Relaxed surfaces of Zr2Ni12P7 (P-6)

Miller indices refer to the conventional cell with roughly a = 9.0 Å, c = 3.6 Å. A slab's termination, or an adsorbate's site, needn't be the most stable one. Unless it was free, the lattice is the bulk crystal's, which may come from another functional.

A (12-31) slab (48 Ni, 28 P and 8 Zr atoms), relaxed in RPBE with the first 42 atoms held:
84
Lattice="9.7708 0 0 -1.5301 11.5095 0 0 0 23.292" pbc="T T F"
P 6.293 0.582 9.797
P 6.899 5.475 9.919
P 0.717 8.856 9.913
Ni 2.756 5.007 9.985
P 3.915 6.985 10.046
Ni 6.064 3.12 10.071
Ni -0.737 6.759 10.151
Zr 3.355 9.721 10.301
Ni 8.259 1.569 10.447
Ni 8.564 4.139 10.375
Ni 4.248 1.074 10.466
Ni 0.581 11.076 10.472
Ni 8.41 9.368 10.58
Ni 6.156 10.535 10.648
Zr 1.342 2.457 10.684
Ni 6.269 7.773 10.682
Ni 1.863 7.272 10.938
P 3.987 3.34 11.049
P 0.755 5.194 10.954
Ni 5.064 5.374 11.098
P 9.726 0.066 11.199
P 7.636 3.04 12.093
P 8.241 7.932 12.215
P 2.059 11.313 12.21
Ni 4.098 7.464 12.281
P 5.257 9.443 12.343
Ni 7.406 5.577 12.367
Ni 0.605 9.216 12.448
Zr 6.228 0.668 12.598
Ni -0.17 4.026 12.744
Ni 0.135 6.596 12.671
Ni 3.453 2.024 12.769
Ni 5.59 3.531 12.763
Ni 1.511 0.316 12.877
Ni 9.028 1.483 12.945
Zr 2.684 4.914 12.981
Ni 7.611 10.231 12.979
Ni 3.205 9.729 13.235
P 5.329 5.797 13.345
P 2.098 7.652 13.25
Ni 6.407 7.832 13.395
P 1.297 2.523 13.495
P 3.389 9.601 7.471
P 5.735 3.34 7.69
P 2.593 4.564 7.715
P -0.647 6.409 7.652
Ni 1.488 2.565 7.969
Ni 7.666 4.378 8.03
Ni 4.761 0.329 8.098
Ni 7.183 1.729 8.081
Zr 2.002 7.208 8.107
Ni -0.722 8.561 8.221
Ni 1.338 10.115 8.194
Ni 5.364 10.578 8.2
Ni 7.073 6.924 8.309
Ni 4.782 8.13 8.429
P 9.144 2.674 8.52
Ni 4.921 5.344 8.478
P 2.651 0.82 8.593
Ni 0.512 4.793 8.633
Zr -1.522 11.502 8.554
Ni 3.826 2.92 8.713
P 6.894 9.115 8.74
Ni -1.008 8.081 14.533
Ni 3.523 0.127 14.593
P 4.917 2.325 14.629
P 9.003 5.568 14.587
Ni 5.451 9.931 14.583
Zr 7.555 3.212 14.735
P -0.108 10.459 14.698
P 8.171 0.552 14.922
Ni 6.899 6.031 15.041
Ni 1.275 6.509 14.978
Ni 1.502 9.038 14.969
Ni 0.585 1.077 15.079
Ni 2.865 2.852 15.101
Ni 0.73 4.053 15.089
Ni 4.786 4.54 15.059
Zr 4.077 7.403 15.149
Ni 5.987 0.591 15.311
P 6.694 8.239 15.624
P 3.4 10.097 15.563
Ni 7.715 10.22 15.557
P 2.713 5.023 15.815

A (12-31) slab (48 Ni, 28 P and 8 Zr atoms), relaxed in RPBE with the first 42 atoms held:
84
Lattice="9.7708 0 0 -1.5301 11.5095 0 0 0 23.292" pbc="T T F"
P 3.389 9.601 6.221
P 5.735 3.34 6.44
P -0.647 6.409 6.402
P 2.593 4.564 6.465
Ni 1.488 2.565 6.719
Ni 4.761 0.329 6.848
Ni 7.183 1.729 6.831
Ni 7.666 4.378 6.78
Zr 2.002 7.208 6.857
Ni 1.338 10.115 6.944
Ni -0.722 8.561 6.971
Ni 5.364 10.578 6.95
Ni 7.073 6.924 7.059
Ni 4.921 5.344 7.228
Ni 4.782 8.13 7.179
P 2.651 0.82 7.343
P 9.144 2.674 7.27
Zr -1.522 11.502 7.304
Ni 0.512 4.793 7.383
Ni 3.826 2.92 7.463
P 6.894 9.115 7.49
P 6.293 0.582 8.547
Ni 2.756 5.007 8.735
P 6.899 5.475 8.669
P 0.717 8.856 8.663
Ni 6.064 3.12 8.821
P 3.915 6.985 8.796
Ni -0.737 6.759 8.901
Ni 8.564 4.139 9.125
Zr 3.355 9.721 9.051
Ni 4.248 1.074 9.216
Ni 8.259 1.569 9.197
Ni 0.581 11.076 9.222
Ni 8.41 9.368 9.33
Zr 1.342 2.457 9.434
Ni 6.269 7.773 9.432
Ni 6.156 10.535 9.398
P 0.755 5.194 9.704
Ni 1.863 7.272 9.688
P 3.987 3.34 9.799
Ni 5.064 5.374 9.848
P 9.726 0.066 9.949
P 7.637 3.046 10.829
Ni 7.418 5.641 11.009
Ni 4.097 7.483 11.011
P 8.28 7.948 10.967
P 2.066 11.301 10.957
Ni 0.599 9.171 11.147
P 5.296 9.468 11.089
Zr 6.229 0.685 11.361
Ni 3.431 2.014 11.498
Ni 5.557 3.513 11.495
Ni -0.169 4.033 11.493
Ni 0.139 6.555 11.451
Ni 1.509 0.23 11.617
Ni 7.546 10.2 11.638
Ni 8.986 1.46 11.688
Zr 2.708 4.912 11.705
Ni 3.284 9.726 11.948
P 2.102 7.681 12.013
P 5.4 5.801 12.099
Ni 6.41 7.868 12.082
P 1.278 2.486 12.332
Ni 3.547 0.119 13.321
Ni -0.983 8.111 13.27
Ni 5.464 9.95 13.34
P 4.921 2.326 13.363
P -0.742 5.576 13.36
Zr 7.549 3.236 13.465
P -0.077 10.457 13.488
P 8.162 0.575 13.695
Ni 1.304 6.521 13.734
Ni 1.542 9.053 13.705
Ni 0.579 1.026 13.83
Ni 2.89 2.87 13.849
Ni 0.76 4.076 13.845
Ni 4.818 4.545 13.797
Ni 6.928 6.061 13.769
Zr 4.105 7.41 13.871
Ni 5.985 0.604 14.074
P 6.706 8.256 14.336
P 3.423 10.104 14.308
Ni 7.721 10.228 14.266
P 2.748 5.039 14.551

A (12-31) slab (48 Ni, 28 P and 8 Zr atoms), relaxed in RPBE with the first 42 atoms held:
84
Lattice="9.7708 0 0 -1.5301 11.5095 0 0 0 23.292" pbc="T T F"
P 2.713 5.023 6.227
P 6.694 8.239 6.418
P 3.4 10.097 6.479
Ni 7.715 10.22 6.485
Ni 5.987 0.591 6.731
Ni 2.865 2.852 6.941
Zr 4.077 7.403 6.893
Ni 0.585 1.077 6.963
Ni 0.73 4.053 6.953
Ni 4.786 4.54 6.983
Ni 6.899 6.031 7.001
P 8.171 0.552 7.12
Ni 1.275 6.509 7.064
Ni 1.502 9.038 7.074
Zr 7.555 3.212 7.307
P -0.108 10.459 7.344
Ni 3.523 0.127 7.449
P 4.917 2.325 7.413
P 9.003 5.568 7.455
Ni -1.008 8.081 7.509
Ni 5.451 9.931 7.459
P 1.297 2.523 8.547
Ni 6.407 7.832 8.648
P 5.329 5.797 8.697
P 2.098 7.652 8.792
Ni 3.205 9.729 8.807
Ni 9.028 1.483 9.097
Zr 2.684 4.914 9.061
Ni 7.611 10.231 9.063
Ni 1.511 0.316 9.165
Ni 3.453 2.024 9.273
Ni 5.59 3.531 9.279
Ni -0.17 4.026 9.298
Zr 6.228 0.668 9.444
Ni 0.135 6.596 9.371
Ni 0.605 9.216 9.594
Ni 7.406 5.577 9.675
P 5.257 9.443 9.699
Ni 4.098 7.464 9.761
P 8.241 7.932 9.827
P 2.059 11.313 9.832
P 7.636 3.04 9.949
P 9.725 0.041 10.808
Ni 5.068 5.388 10.907
P 3.996 3.334 11.02
P 0.744 5.179 11.074
Ni 1.87 7.259 11.112
Zr 1.34 2.438 11.343
Ni 6.2 7.849 11.366
Ni 6.135 10.569 11.379
Ni 4.236 1.107 11.528
Ni 8.374 9.339 11.484
Ni 0.582 11.072 11.545
Ni 8.278 1.565 11.586
Ni 8.585 4.119 11.625
Zr 3.32 9.741 11.735
Ni 6.088 3.109 11.894
Ni -0.712 6.728 11.86
Ni 2.724 4.948 12.029
P 3.921 6.951 12.015
P 6.899 5.517 12.1
P 0.683 8.848 12.151
P 6.316 0.618 12.323
Ni 3.842 2.913 13.334
P 6.875 9.125 13.315
P 2.636 0.817 13.429
Ni 0.506 4.784 13.405
P 9.155 2.679 13.508
Ni 4.883 5.355 13.546
Zr 8.239 11.501 13.471
Ni 4.758 8.144 13.614
Ni 7.058 6.934 13.719
Ni -0.742 8.546 13.835
Ni 4.736 0.325 13.917
Zr 1.988 7.195 13.923
Ni 1.308 10.119 13.854
Ni 5.354 10.585 13.867
Ni 7.201 1.771 13.993
Ni 7.676 4.4 13.971
Ni 1.493 2.565 14.062
P 5.746 3.38 14.332
P 2.594 4.559 14.32
P -0.665 6.393 14.38
P 3.362 9.604 14.563

A (12-31) slab with F added as an adsorbate (1 F, 48 Ni, 28 P and 8 Zr atoms), relaxed in RPBE with the first 42 atoms held:
85
Lattice="9.7708 0 0 -1.5301 11.5095 0 0 0 23.292" pbc="T T F"
P 3.389 9.601 6.221
P 5.735 3.34 6.44
P -0.647 6.409 6.402
P 2.593 4.564 6.465
Ni 1.488 2.565 6.719
Ni 4.761 0.329 6.848
Ni 7.183 1.729 6.831
Ni 7.666 4.378 6.78
Zr 2.002 7.208 6.857
Ni 1.338 10.115 6.944
Ni -0.722 8.561 6.971
Ni 5.364 10.578 6.95
Ni 7.073 6.924 7.059
Ni 4.921 5.344 7.228
Ni 4.782 8.13 7.179
P 2.651 0.82 7.343
P 9.144 2.674 7.27
Zr -1.522 11.502 7.304
Ni 0.512 4.793 7.383
Ni 3.826 2.92 7.463
P 6.894 9.115 7.49
P 6.293 0.582 8.547
Ni 2.756 5.007 8.735
P 6.899 5.475 8.669
P 0.717 8.856 8.663
Ni 6.064 3.12 8.821
P 3.915 6.985 8.796
Ni -0.737 6.759 8.901
Ni 8.564 4.139 9.125
Zr 3.355 9.721 9.051
Ni 4.248 1.074 9.216
Ni 8.259 1.569 9.197
Ni 0.581 11.076 9.222
Ni 8.41 9.368 9.33
Zr 1.342 2.457 9.434
Ni 6.269 7.773 9.432
Ni 6.156 10.535 9.398
P 0.755 5.194 9.704
Ni 1.863 7.272 9.688
P 3.987 3.34 9.799
Ni 5.064 5.374 9.848
P 9.726 0.066 9.949
P 7.632 3.05 10.844
Ni 7.416 5.64 11.001
Ni 4.09 7.479 11.009
P 8.271 7.941 10.958
P 2.068 11.303 10.957
Ni 0.589 9.166 11.149
P 5.285 9.462 11.078
Zr 6.24 0.695 11.366
Ni 0.14 6.554 11.437
Ni 3.441 2.015 11.5
Ni 5.584 3.511 11.518
Ni -0.192 4.035 11.496
Ni 1.507 0.224 11.606
Ni 8.99 1.493 11.685
Zr 2.703 4.908 11.699
Ni 7.502 10.253 11.652
Ni 3.278 9.725 11.946
P 2.097 7.678 12.009
P 5.381 5.806 12.086
Ni 6.403 7.871 12.073
P 1.279 2.482 12.331
Ni 3.526 0.106 13.327
P -0.74 5.579 13.319
Ni -0.989 8.1 13.256
P 4.926 2.317 13.362
Ni 5.445 9.911 13.356
P 8.155 0.455 13.549
P -0.094 10.429 13.467
Ni 6.927 6.045 13.72
Ni 1.298 6.519 13.731
Ni 1.531 9.039 13.704
Ni 0.561 0.988 13.802
Zr 7.58 3.216 13.806
Ni 0.765 4.08 13.828
Ni 4.798 4.546 13.784
Ni 2.89 2.862 13.851
Zr 4.094 7.394 13.877
Ni 5.985 0.569 14.047
P 6.701 8.218 14.336
P 3.402 10.081 14.308
Ni 7.719 10.182 14.293
P 2.743 5.037 14.549
F 7.691 3.172 15.725

A (12-31) slab with F added as an adsorbate (1 F, 48 Ni, 28 P and 8 Zr atoms), relaxed in RPBE with the first 42 atoms held:
85
Lattice="9.7708 0 0 -1.5301 11.5095 0 0 0 23.292" pbc="T T F"
P 2.713 5.023 6.227
P 6.694 8.239 6.418
P 3.4 10.097 6.479
Ni 7.715 10.22 6.485
Ni 5.987 0.591 6.731
Ni 2.865 2.852 6.941
Zr 4.077 7.403 6.893
Ni 0.585 1.077 6.963
Ni 0.73 4.053 6.953
Ni 4.786 4.54 6.983
Ni 6.899 6.031 7.001
P 8.171 0.552 7.12
Ni 1.275 6.509 7.064
Ni 1.502 9.038 7.074
Zr 7.555 3.212 7.307
P -0.108 10.459 7.344
Ni 3.523 0.127 7.449
P 4.917 2.325 7.413
P 9.003 5.568 7.455
Ni -1.008 8.081 7.509
Ni 5.451 9.931 7.459
P 1.297 2.523 8.547
Ni 6.407 7.832 8.648
P 5.329 5.797 8.697
P 2.098 7.652 8.792
Ni 3.205 9.729 8.807
Ni 9.028 1.483 9.097
Zr 2.684 4.914 9.061
Ni 7.611 10.231 9.063
Ni 1.511 0.316 9.165
Ni 3.453 2.024 9.273
Ni 5.59 3.531 9.279
Ni -0.17 4.026 9.298
Zr 6.228 0.668 9.444
Ni 0.135 6.596 9.371
Ni 0.605 9.216 9.594
Ni 7.406 5.577 9.675
P 5.257 9.443 9.699
Ni 4.098 7.464 9.761
P 8.241 7.932 9.827
P 2.059 11.313 9.832
P 7.636 3.04 9.949
P 9.731 0.049 10.823
Ni 5.072 5.389 10.909
P 3.997 3.334 11.016
P 0.743 5.179 11.07
Ni 1.87 7.252 11.104
Zr 1.338 2.431 11.354
Ni 6.218 7.85 11.355
Ni 6.148 10.567 11.37
Ni 4.226 1.105 11.527
Ni 8.388 9.356 11.485
Ni 8.296 1.554 11.613
Ni 8.589 4.11 11.625
Ni 0.558 11.084 11.557
Zr 3.326 9.734 11.72
Ni -0.741 6.715 11.829
Ni 6.1 3.122 11.873
Ni 2.723 4.946 12.019
P 3.919 6.95 12.005
P 6.9 5.506 12.104
P 0.699 8.844 12.133
P 6.313 0.618 12.308
Ni 3.869 2.926 13.335
P 6.867 9.099 13.267
P 2.669 0.831 13.397
Ni 0.521 4.791 13.4
P 9.167 2.687 13.476
Ni 4.855 5.388 13.552
Ni 4.76 8.127 13.613
Ni 7.056 6.92 13.723
Ni -0.735 8.513 13.788
Ni 1.341 10.113 13.821
Ni 5.35 10.565 13.827
Zr -1.519 11.482 13.789
Ni 4.754 0.316 13.916
Zr 1.999 7.196 13.92
Ni 7.171 1.824 13.952
Ni 1.514 2.575 14.049
Ni 7.71 4.413 13.984
P 5.755 3.443 14.347
P 2.611 4.569 14.316
P -0.661 6.385 14.385
P 3.372 9.595 14.557
F -1.477 11.39 15.714
